Relaxed point defects in Zr2N (P-3m1)

Each is one defect in a periodic cell, named by the atoms that it adds and removes. Nearby atoms may have rearranged, and its site needn't be the most stable one. Unless it was free, the lattice is the bulk crystal's, which may come from another functional.

One N vacancy (N17Zr36, net moment 4.4 μB), relaxed in r2SCAN:
53
Lattice="-9.8414 0 0 4.9207 -8.5229 0 14.7621 -8.5229 10.5312" pbc="T T T"
N -3.277 -5.676 0
N 3.277 -5.676 0
N -4.921 -2.841 0.012
N -1.644 -2.847 0
N 1.644 -2.847 0
N -6.554 0 0
N -3.287 0 0
Zr -1.65 -6.634 1.24
Zr 1.65 -6.634 1.24
Zr 0 -3.777 1.24
Zr 0 -9.473 1.275
Zr 3.232 -9.498 1.31
Zr 6.609 -9.498 1.31
Zr 4.921 -6.573 1.31
Zr -3.283 -3.786 1.275
Zr 3.283 -3.786 1.275
Zr 1.637 -10.419 3.99
Zr 4.921 -10.415 3.992
Zr 8.205 -10.419 3.99
Zr 0 -7.586 3.989
Zr 3.282 -7.577 3.992
Zr 6.559 -7.577 3.992
Zr -1.649 -4.73 3.989
Zr 1.649 -4.73 3.989
Zr 4.921 -4.731 3.99
N 0 -5.682 5.245
N 3.282 -11.362 5.266
N 6.56 -11.362 5.266
N 9.841 -11.364 5.286
N 1.643 -8.523 5.266
N 4.921 -8.523 5.266
N 8.199 -8.523 5.266
N 3.282 -5.684 5.266
N 6.56 -5.684 5.266
Zr 4.921 -12.315 6.542
Zr 8.193 -12.316 6.542
Zr 11.49 -12.316 6.542
Zr 3.282 -9.469 6.539
Zr 6.559 -9.469 6.539
Zr 9.841 -9.46 6.542
Zr 1.637 -6.627 6.542
Zr 4.921 -6.631 6.539
Zr 8.205 -6.627 6.542
Zr 4.921 -10.473 9.222
Zr 3.232 -7.548 9.222
Zr 6.609 -7.548 9.222
Zr 6.558 -13.26 9.256
Zr 9.841 -13.269 9.291
Zr 13.125 -13.26 9.256
Zr 8.192 -10.412 9.291
Zr 11.491 -10.412 9.291
Zr 9.841 -7.573 9.256
N 14.762 -14.205 10.519
